Relaxed structures from a DFT study of Ge on In's site next to N on O's site in In2O3 (Ia-3); on the In site with 6 O at a mean 2.19 Å

They can include metastable forms, forms that only their symmetry keeps from distorting, and reference structures, such as a clean host or a free molecule. Many lattices were held, and may come from another functional. Learned potentials proposed many of the starting structures, and made any amorphous part.

A supercell with the defect (1 Ge, 63 In, 1 N and 95 O atoms, charge +3, net moment 1 μB), relaxed in HSE06:
160
Lattice="0 -10.157 -10.157 0 -10.157 10.157 -10.157 0 10.157" pbc="T T T"
In -2.193 -10.144 -7.61
O -0.961 -11.576 -6.417
O -1.417 -8.819 -6.045
In -4.956 -10.183 -5.151
In -2.492 -12.391 -5.097
O -1.405 -13.92 -4.094
O -3.652 -8.794 -4.11
O -4.059 -11.583 -3.768
O -1.327 -11.146 -3.654
O -0.947 -6.481 -3.739
In -2.848 -10.146 -2.554
In -2.175 -15.255 -2.541
In -2.173 -5.063 -2.537
N -6.581 -10.229 -2.386
In -4.956 -12.786 -2.298
In -0.048 -17.762 -2.154
O -3.715 -14.281 -1.417
O -1.329 -9.181 -1.42
O -0.969 -13.823 -1.339
O -4.053 -8.716 -1.331
O -0.939 -3.619 -1.327
O -1.434 -16.58 -0.956
O -3.788 -11.496 -1.01
O -1.408 -6.411 -0.984
In -5.08 -15.213 0.008
In -0.003 -15.241 0.015
In -2.542 -13.035 -0.004
In -5.011 -10.079 0.024
In -2.494 -7.937 0.022
In -5.073 -5.065 0.01
In -0.014 -5.102 0.011
In -2.554 -2.881 0.001
In -0.062 -20.298 0.073
In -7.677 -12.421 0.112
O -1.449 -11.491 0.941
O -6.514 -8.825 0.911
O -3.672 -16.561 0.978
O -3.647 -6.417 0.971
O -1.426 -1.35 0.982
O -6.071 -11.538 1.2
O -0.993 -18.869 1.349
O -4.13 -13.787 1.322
O -4.105 -3.658 1.342
O -1.354 -14.259 1.419
O -8.838 -11.148 1.412
O -3.727 -9.159 1.439
O -0.961 -8.747 1.354
O -6.42 -6.059 1.417
O -1.351 -4.115 1.417
In -0.006 -12.704 2.182
In -5.079 -7.595 2.198
In -0.039 -2.574 2.23
In -2.886 -15.233 2.535
In -2.199 -10.167 2.532
In -7.289 -10.136 2.521
In -2.879 -5.086 2.544
In -5.088 -12.693 2.859
In -10.152 -7.609 2.887
In -0.017 -7.618 2.887
In -5.081 -2.565 2.877
O -1.338 -16.198 3.646
O -3.752 -11.13 3.633
O -8.819 -9.184 3.64
O -3.708 -1.012 3.618
O -4.112 -16.668 3.738
O -6.427 -14.278 3.653
O -9.189 -13.837 3.743
O -0.991 -11.6 3.727
O -6.06 -8.738 3.703
O -4.101 -6.511 3.739
O -1.342 -6.059 3.67
O -6.419 -4.104 3.656
O -6.507 -11.514 4.031
O -3.67 -13.897 4.082
O -1.414 -8.826 4.117
O -8.73 -6.407 4.098
O -3.649 -3.748 4.109
In -0.046 -10.194 5.038
In -2.509 -17.417 5.065
In -5.077 -15.248 5.059
In -7.613 -13.052 5.074
In -2.574 -12.365 5.068
In -10.14 -10.162 5.085
In -5.087 -10.154 5.059
In -7.619 -7.96 5.072
In -2.547 -7.287 5.082
In -5.074 -5.104 5.058
In 0.001 -5.09 5.091
In -7.6 -2.867 5.086
O -1.43 -13.893 6.033
O -8.714 -11.516 6.046
O -6.464 -16.723 6.089
O -3.662 -8.822 6.051
O -6.503 -6.42 6.051
O -6.047 -13.87 6.415
O -4.124 -11.589 6.407
O -9.176 -8.742 6.415
O -0.938 -6.56 6.419
O -6.035 -3.674 6.4
O -3.7 -16.169 6.477
O -8.802 -14.295 6.51
O -1.339 -11.128 6.508
O -6.417 -9.186 6.482
O -3.721 -6.051 6.502
O -8.803 -4.05 6.485
O -6.21 -19.559 6.775
In -0.046 -12.735 7.248
In -4.939 -17.681 7.329
In -10.134 -12.706 7.284
In -5.085 -7.607 7.274
In -7.269 -15.255 7.625
In -7.947 -10.159 7.615
In -2.914 -10.16 7.618
In -7.282 -5.061 7.598
In -10.134 -7.613 7.949
In -5.084 -12.705 7.959
O -8.807 -16.274 8.739
O -3.721 -14.265 8.733
O -6.417 -11.129 8.747
O -1.35 -9.203 8.741
O -8.803 -6.018 8.739
O -6.03 -16.65 8.819
O -9.176 -11.575 8.818
O -4.133 -8.722 8.825
O -6.05 -6.416 8.812
O -9.081 -1.351 8.765
O -8.77 -19.104 9.103
O -6.488 -3.515 9.108
O -6.503 -13.899 9.182
O -3.664 -11.495 9.186
O -8.717 -8.799 9.183
In -7.607 -17.435 10.14
In -10.141 -10.153 10.15
In -7.618 -12.356 10.159
In -5.09 -10.16 10.175
In -2.579 -7.951 10.165
In -7.615 -7.264 10.161
O -8.738 -13.904 11.129
O -6.509 -8.8 11.189
O -8.759 -3.772 11.151
O -9.175 -16.686 11.478
O -6.064 -11.578 11.525
O -9.187 -6.511 11.516
O -8.828 -11.127 11.595
O -3.751 -9.179 11.598
O -6.427 -6.027 11.569
In -5.087 -7.611 12.368
In -7.953 -15.232 12.691
In -7.283 -10.178 12.716
In -7.97 -5.104 12.717
O -9.171 -13.774 13.907
O -8.813 -9.201 13.878
O -6.048 -8.756 13.992
O -6.494 -11.485 14.315
O -8.74 -6.443 14.288
In -10.149 -15.225 15.213
In -7.628 -7.96 15.209
O -8.746 -11.396 16.35
O -9.077 -8.865 16.703
Ge -8.443 -10.187 17.819
